Relaxed structures: Fm-3m Al(111) on P63/mmc Li3P(0001)

9 cells of Al(111) on 4 of Li3P(0001), with [1-10] along [11-20]; the film is strained by +0.1% and +0.1% in the plane and +0.1% along its normal. The learned potential PET-MAD placed the film on the substrate, for up to three pairs of terminations. DFT then relaxed up to 6 Å on each side of the interface, with the rest of the substrate held and the rest of the film rigid, and the same atoms of each slab alone.

The interface (Al54Li72P24), relaxed in r2SCAN+rVV10:
150
Lattice="8.4421 0 0 -4.221 7.3111 0 0 0 50.4" pbc="T T F"
Li 2.112 1.22 7.68
Li 6.333 1.22 7.68
Li 0.001 4.876 7.68
Li 4.223 4.876 7.68
P -0.001 2.437 8.815
P 4.22 2.437 8.815
P -2.111 6.093 8.815
P 2.11 6.093 8.815
Li 0 0 8.928
Li 4.221 0 8.928
Li -2.111 3.655 8.928
Li 2.11 3.655 8.928
Li 2.109 1.218 10.104
Li 6.33 1.218 10.104
Li -0.002 4.874 10.104
Li 4.219 4.874 10.104
Li -0.002 2.437 11.34
Li 4.219 2.437 11.34
Li -2.113 6.093 11.34
Li 2.108 6.093 11.34
Li 0 0 12.578
Li 4.221 0 12.578
P 2.11 1.219 12.578
P 6.332 1.219 12.578
Li -2.111 3.656 12.578
Li 2.111 3.656 12.578
P 0 4.874 12.578
P 4.221 4.874 12.578
Li 0 2.437 13.829
Li 4.221 2.437 13.829
Li -2.111 6.093 13.829
Li 2.111 6.093 13.829
Li 2.11 1.219 15.093
Li 6.332 1.219 15.093
Li 0 4.874 15.093
Li 4.221 4.874 15.093
Li 0 0 16.345
Li 4.221 0 16.345
P 0 2.437 16.345
P 4.221 2.437 16.345
Li -2.111 3.656 16.345
Li 2.111 3.656 16.345
P -2.111 6.093 16.345
P 2.111 6.093 16.345
Li 2.11 1.219 17.596
Li 6.332 1.219 17.596
Li 0 4.874 17.596
Li 4.221 4.874 17.596
Li 0 2.437 18.86
Li 4.221 2.437 18.86
Li -2.111 6.093 18.86
Li 2.111 6.093 18.86
Li 0 0 20.111
Li 4.221 0 20.111
P 2.11 1.219 20.111
P 6.332 1.219 20.111
Li -2.111 3.656 20.111
Li 2.111 3.656 20.111
P 0 4.874 20.111
P 4.221 4.874 20.111
Li 0 2.437 21.363
Li 4.221 2.437 21.363
Li -2.111 6.093 21.363
Li 2.111 6.093 21.363
Li 2.11 1.219 22.627
Li 6.332 1.219 22.627
Li 0 4.874 22.627
Li 4.221 4.874 22.627
P 0.003 2.423 23.904
P 4.225 2.428 23.871
Li -2.109 3.666 23.867
Li 2.108 3.667 23.879
P -2.108 6.104 23.867
P 2.114 6.104 23.866
Li 0 7.305 23.856
Li 4.221 7.306 23.857
Li 2.118 1.204 25.093
Li 6.334 1.203 25.097
Li 0.003 4.901 25.09
Li 4.225 4.899 25.084
Li 4.218 2.334 26.338
Li 0.016 2.316 26.449
Li -2.162 6.205 26.448
Li 2.166 6.193 26.444
Li -2.106 3.671 27.216
Li 2.128 3.67 27.275
P 0.008 4.855 27.504
P 4.229 4.915 27.515
P 2.147 1.272 27.703
P 6.307 1.272 27.706
Li 0.004 7.259 28.004
Li 4.232 7.278 28.349
Li 4.257 2.774 28.684
Li -0.007 2.796 28.942
Li -1.999 5.477 28.939
Li 2.013 5.511 28.947
Al 2.49 1.247 30.156
Al 5.986 1.231 30.162
Al 0.008 6.404 31.159
Al 4.212 3.477 31.279
Al -1.434 3.787 31.289
Al 1.451 3.788 31.299
Al 0.014 1.365 31.355
Al -2.857 6.227 31.362
Al 2.837 6.236 31.391
Al 1.407 0.592 33.639
Al 4.186 0.615 33.561
Al 6.99 0.598 33.626
Al -0.015 3.03 33.605
Al 2.792 2.995 33.612
Al 5.601 2.998 33.615
Al -1.419 5.482 33.616
Al 1.364 5.469 33.603
Al 4.203 5.429 33.667
Al 1.343 2.231 35.911
Al 4.157 2.231 35.911
Al 6.971 2.231 35.911
Al -0.064 4.668 35.911
Al 2.75 4.668 35.911
Al 5.564 4.668 35.911
Al -1.471 7.105 35.911
Al 1.343 7.105 35.911
Al 4.157 7.105 35.911
Al -0.064 1.418 38.21
Al 2.75 1.418 38.21
Al 5.564 1.418 38.21
Al -1.471 3.855 38.21
Al 1.343 3.855 38.21
Al 4.157 3.855 38.21
Al -2.878 6.292 38.21
Al -0.064 6.292 38.21
Al 2.75 6.292 38.21
Al 1.345 0.602 40.505
Al 4.159 0.602 40.505
Al 6.973 0.602 40.505
Al -0.062 3.039 40.505
Al 2.752 3.039 40.505
Al 5.566 3.039 40.505
Al -1.469 5.476 40.505
Al 1.345 5.476 40.505
Al 4.159 5.476 40.505
Al 1.342 2.222 42.823
Al 4.155 2.222 42.823
Al 6.97 2.222 42.823
Al -0.065 4.659 42.823
Al 2.749 4.659 42.823
Al 5.562 4.659 42.823
Al -1.473 7.096 42.823
Al 1.342 7.096 42.823
Al 4.155 7.096 42.823

The strained slab of Fm-3m Al(111) alone (Al54), relaxed in r2SCAN+rVV10:
54
Lattice="8.4421 0 0 -4.221 7.3111 0 0 0 25.6" pbc="T T F"
Al 0.022 1.366 7.006
Al 2.836 1.366 7.006
Al 5.65 1.366 7.006
Al -1.385 3.803 7.006
Al 1.429 3.803 7.006
Al 4.243 3.803 7.006
Al -2.792 6.24 7.006
Al 0.022 6.24 7.006
Al 2.836 6.24 7.006
Al 1.419 0.559 9.355
Al 4.234 0.559 9.355
Al 7.048 0.559 9.355
Al 0.012 2.996 9.355
Al 2.826 2.996 9.355
Al 5.641 2.996 9.355
Al -1.395 5.433 9.355
Al 1.419 5.433 9.355
Al 4.234 5.433 9.355
Al 1.399 2.195 11.651
Al 4.213 2.195 11.651
Al 7.027 2.195 11.651
Al -0.008 4.631 11.651
Al 2.806 4.631 11.651
Al 5.62 4.631 11.651
Al -1.415 7.069 11.651
Al 1.399 7.069 11.651
Al 4.213 7.069 11.651
Al -0.008 1.382 13.95
Al 2.806 1.382 13.95
Al 5.62 1.382 13.95
Al -1.415 3.819 13.95
Al 1.399 3.819 13.95
Al 4.213 3.819 13.95
Al -2.822 6.256 13.95
Al -0.008 6.256 13.95
Al 2.806 6.256 13.95
Al 1.401 0.566 16.245
Al 4.215 0.566 16.245
Al 7.029 0.566 16.245
Al -0.006 3.003 16.245
Al 2.808 3.003 16.245
Al 5.622 3.003 16.245
Al -1.413 5.44 16.245
Al 1.401 5.44 16.245
Al 4.215 5.44 16.245
Al 1.398 2.186 18.563
Al 4.211 2.186 18.563
Al 7.026 2.186 18.563
Al -0.01 4.623 18.563
Al 2.804 4.623 18.563
Al 5.618 4.623 18.563
Al -1.417 7.059 18.563
Al 1.398 7.059 18.563
Al 4.211 7.059 18.563
